Relaxed structures: P2/c InTaO4(110) on P21/c Ba2TiO4(10-1)

2 cells of InTaO4(110) on 1 of Ba2TiO4(10-1), with [1-10] along [010]; the film is strained by +2.4% and +0.9% in the plane and −1.3% along its normal. The learned potential PET-MAD placed the film on the substrate, for up to three pairs of terminations. DFT then relaxed up to 6 Å on each side of the interface, with the rest of the substrate held and the rest of the film rigid, and the same atoms of each slab alone.

The interface (24 Ba, 20 In, 128 O, 20 Ta and 12 Ti atoms), relaxed in r2SCAN+rVV10:
204
Lattice="7.6536 0 0 0 10.497 0 0 0 50.4" pbc="T T F"
O 0.936 0.413 6.925
O 4.827 2.398 7.041
Ba 2.191 2.599 7.403
O 3.703 9.778 7.645
Ba 6.048 0.283 7.869
Ti 5.717 3.523 8.127
O 7.555 3.457 8.082
O 5.271 5.269 8.05
Ti 1.97 10.087 8.139
Ba 3.798 7.308 8.337
Ba 0.019 6.218 8.573
O 1.312 8.497 8.711
O 1.928 0.828 9.505
O 5.297 2.916 9.795
O 2.398 5.77 9.766
O 5.892 7.609 9.831
O 6.219 10.436 10.678
Ba 0.02 2.288 10.967
O 7.563 5.057 10.992
Ba 4.984 5.149 11.138
Ti 5.535 8.811 11.146
Ba 3.81 1.307 11.348
Ti 1.672 5.25 11.335
Ba 1.205 8.904 11.335
O 3.757 8.923 11.351
O 2.439 3.667 11.781
O 2.032 6.476 12.632
O 6.312 8.313 12.73
O 1.341 0.73 12.765
O 5.622 2.567 12.864
O 5.209 5.358 13.805
O 3.91 0.063 14.062
Ba 3.83 7.769 14.124
Ba 6.448 0.152 14.168
Ti 5.966 3.741 14.208
Ti 2.139 0.236 14.33
Ba 2.622 3.825 14.37
Ba 0.004 6.705 14.415
O 0.083 3.913 14.476
O 1.383 9.116 14.734
O 1.795 1.409 15.674
O 5.168 3.247 15.773
O 2.486 6.16 15.808
O 5.859 7.997 15.906
O 6.271 0.291 16.847
O 7.57 5.494 17.104
Ba 7.65 2.702 17.166
Ba 5.032 5.582 17.21
Ti 5.514 9.171 17.25
Ti 1.687 5.666 17.372
Ba 1.205 9.255 17.413
Ba 3.823 1.638 17.457
O 3.744 9.344 17.519
O 2.444 4.049 17.776
O 2.032 6.84 18.717
O 6.312 8.677 18.815
O 1.341 1.093 18.85
O 5.622 2.931 18.948
O 5.216 5.706 19.964
O 3.878 0.441 20.12
Ba 3.838 8.137 20.127
Ba 6.435 0.498 20.231
Ti 5.987 4.078 20.334
Ti 2.112 0.536 20.423
Ba 0.017 7.068 20.396
Ba 2.615 4.09 20.461
O 0.086 4.349 20.562
O 1.466 9.338 20.629
O 1.677 1.523 21.876
O 2.248 6.504 21.892
O 5.314 3.623 21.963
O 5.803 8.625 22.012
O 6.093 0.851 22.717
O 2.353 4.005 23.014
Ba 5.161 6.208 23.004
Ba 0.021 2.806 23.427
Ba 1.503 8.835 23.354
Ti 5.58 9.788 23.413
Ti 1.826 5.639 23.46
Ba 3.93 2.151 23.698
O 7.65 5.901 23.75
O 3.762 9.882 23.789
O 3.066 6.516 24.49
O 6.96 9.236 24.52
O 5.566 5.237 25.302
O 5.418 0.528 25.47
O 1.381 4.59 25.482
O 1.476 10.184 25.549
Ta 7.395 5.471 25.901
Ta 7.247 0.027 26.007
In 3.499 5.17 26.034
In 3.515 10.166 25.99
O 0.059 1.854 26.178
O 4.019 3.19 26.437
O 0.241 7.132 26.436
O 4.301 8.397 26.609
O 7.072 4.523 27.536
O 6.993 9.684 27.642
O 3.198 0.886 27.708
O 3.158 6.205 27.769
In 0.273 2.658 28.137
Ta 4.108 2.589 28.219
O 5.843 1.84 28.409
In 0.33 7.883 28.367
Ta 4.185 7.854 28.369
O 2.181 3.58 28.47
O 5.884 7.048 28.538
O 2.224 8.852 28.494
O 4.478 4.267 29.22
O 0.835 0.835 29.25
O 4.493 9.545 29.331
O 0.839 6.037 29.357
Ta 2.531 0.031 29.494
In 6.366 0.057 29.542
Ta 2.54 5.232 29.492
In 6.384 5.212 29.531
O 3.516 1.684 30.046
O 3.515 6.887 30.105
O 7.353 3.415 30.201
O 7.369 8.745 30.242
O 2.434 4.512 31.233
O 2.434 9.76 31.233
O 6.274 1.034 31.385
O 6.274 6.283 31.385
In 3.429 2.7 31.919
In 3.429 7.949 31.919
Ta 7.27 2.694 31.961
Ta 7.27 7.942 31.961
O 1.328 1.908 32.123
O 5.327 3.666 32.146
O 1.328 7.157 32.123
O 5.327 8.915 32.146
O 3.952 0.87 32.985
O 7.605 4.363 32.96
O 3.952 6.119 32.985
O 7.605 9.611 32.96
Ta 5.664 0.083 33.148
Ta 5.664 5.332 33.148
In 1.851 0.079 33.189
In 1.851 5.327 33.189
O 6.655 1.745 33.722
O 6.655 6.994 33.722
O 2.843 3.515 33.875
O 2.843 8.763 33.875
O 5.585 4.579 34.893
O 5.585 9.828 34.893
O 1.772 1.101 35.045
O 1.772 6.35 35.045
Ta 2.767 2.761 35.621
In 6.58 2.767 35.579
Ta 2.767 8.009 35.621
In 6.58 8.016 35.579
O 4.479 1.975 35.783
O 0.824 3.733 35.806
O 4.479 7.224 35.783
O 0.824 8.982 35.806
O 7.103 0.937 36.645
O 3.102 4.43 36.62
O 7.103 6.186 36.645
O 3.102 9.678 36.62
In 5.002 0.146 36.849
Ta 1.161 0.15 36.807
Ta 1.161 5.399 36.807
In 5.002 5.394 36.849
O 2.152 1.812 37.382
O 2.152 7.061 37.382
O 5.994 3.582 37.535
O 5.994 8.83 37.535
O 1.083 4.615 38.536
O 1.083 9.863 38.536
O 4.924 1.186 38.695
O 4.924 6.435 38.695
In 2.073 2.823 39.229
In 2.073 8.072 39.229
Ta 5.881 2.838 39.277
Ta 5.881 8.087 39.277
O 7.586 2.037 39.445
O 7.586 7.286 39.445
O 3.94 3.813 39.489
O 3.94 9.061 39.489
O 2.578 1.015 40.264
O 6.228 4.516 40.256
O 2.578 6.264 40.264
O 6.228 9.764 40.256
In 0.473 0.191 40.435
In 0.473 5.439 40.435
Ta 4.3 0.249 40.483
Ta 4.3 5.497 40.483
O 5.225 1.953 41.076
O 5.225 7.202 41.076
O 1.323 3.591 41.17
O 1.323 8.839 41.17
O 4.296 4.891 42.224
O 4.296 10.14 42.224
O 0.694 0.966 42.337
O 0.694 6.215 42.337
Ta 1.041 2.686 42.779
In 4.868 3.029 42.847
Ta 1.041 7.934 42.779
In 4.868 8.277 42.847
O 6.944 3.166 43.402
O 6.944 8.415 43.402
O 2.817 2.704 43.476
O 2.817 7.952 43.476

The strained slab of P2/c InTaO4(110) alone (20 In, 80 O and 20 Ta atoms), relaxed in r2SCAN+rVV10:
120
Lattice="7.6536 0 0 0 10.497 0 0 0 32" pbc="T T F"
O 5.593 0.137 6.895
O 5.593 5.385 6.895
O 1.472 4.909 6.978
O 1.472 10.158 6.977
In 3.545 5.069 7.516
In 3.544 10.318 7.516
Ta 7.372 0.147 7.593
Ta 7.372 5.395 7.593
O 0.071 1.863 8.037
O 0.071 7.111 8.037
O 4.123 3.211 8.152
O 4.123 8.459 8.152
O 7.091 4.503 9.206
O 7.091 9.752 9.206
O 3.194 0.895 9.304
O 3.194 6.144 9.304
In 0.291 2.649 9.941
Ta 4.12 2.6 9.892
Ta 4.12 7.848 9.892
In 0.291 7.897 9.941
O 5.842 1.835 10.113
O 2.192 3.577 10.12
O 5.842 7.083 10.113
O 2.192 8.826 10.12
O 0.839 0.805 10.943
O 4.48 4.28 10.897
O 0.839 6.054 10.943
O 4.48 9.528 10.897
Ta 2.544 0.003 11.105
Ta 2.544 5.252 11.105
In 6.353 0.022 11.15
In 6.353 5.27 11.15
O 3.5 1.656 11.683
O 3.5 6.905 11.683
O 7.343 3.475 11.847
O 7.343 8.723 11.847
O 2.423 4.512 12.849
O 2.423 9.761 12.849
O 6.264 1.035 13.002
O 6.264 6.283 13.002
In 3.419 2.7 13.535
In 3.419 7.949 13.535
Ta 7.26 2.694 13.577
Ta 7.26 7.942 13.577
O 1.317 1.908 13.739
O 1.317 7.157 13.739
O 5.317 3.667 13.762
O 5.317 8.915 13.762
O 3.942 0.871 14.602
O 7.595 4.363 14.576
O 3.942 6.119 14.602
O 7.595 9.612 14.576
In 1.841 0.079 14.806
Ta 5.653 0.084 14.764
In 1.841 5.327 14.806
Ta 5.653 5.332 14.764
O 6.645 1.746 15.338
O 6.645 6.994 15.338
O 2.833 3.515 15.491
O 2.833 8.764 15.491
O 5.574 4.579 16.509
O 5.574 9.828 16.509
O 1.761 1.102 16.661
O 1.761 6.35 16.661
Ta 2.756 2.761 17.237
In 6.569 2.768 17.195
Ta 2.756 8.01 17.237
In 6.569 8.016 17.195
O 4.468 1.976 17.399
O 0.814 3.734 17.422
O 4.468 7.224 17.399
O 0.814 8.982 17.422
O 3.092 4.43 18.236
O 3.092 9.679 18.236
O 7.092 0.938 18.262
O 7.092 6.186 18.262
Ta 1.15 0.151 18.424
Ta 1.15 5.399 18.424
In 4.991 0.146 18.466
In 4.991 5.394 18.466
O 2.142 1.813 18.998
O 2.142 7.061 18.998
O 5.983 3.582 19.151
O 5.983 8.831 19.151
O 1.072 4.615 20.153
O 1.072 9.864 20.153
O 4.914 1.187 20.311
O 4.914 6.435 20.311
In 2.063 2.824 20.846
In 2.063 8.072 20.846
Ta 5.871 2.838 20.894
Ta 5.871 8.087 20.894
O 7.575 2.038 21.061
O 3.929 3.813 21.105
O 7.575 7.286 21.061
O 3.929 9.062 21.105
O 2.568 1.015 21.88
O 6.217 4.516 21.872
O 2.568 6.264 21.88
O 6.217 9.765 21.872
In 0.462 0.191 22.052
Ta 4.289 0.249 22.1
In 0.462 5.44 22.052
Ta 4.289 5.498 22.1
O 5.214 1.954 22.693
O 5.214 7.202 22.693
O 1.312 3.591 22.786
O 1.312 8.839 22.786
O 4.285 4.892 23.841
O 4.285 10.14 23.841
O 0.683 0.967 23.953
O 0.683 6.215 23.953
Ta 1.031 2.686 24.395
Ta 1.031 7.934 24.395
In 4.858 3.029 24.463
In 4.858 8.277 24.463
O 6.933 3.166 25.018
O 6.933 8.415 25.018
O 2.807 2.704 25.092
O 2.807 7.953 25.092
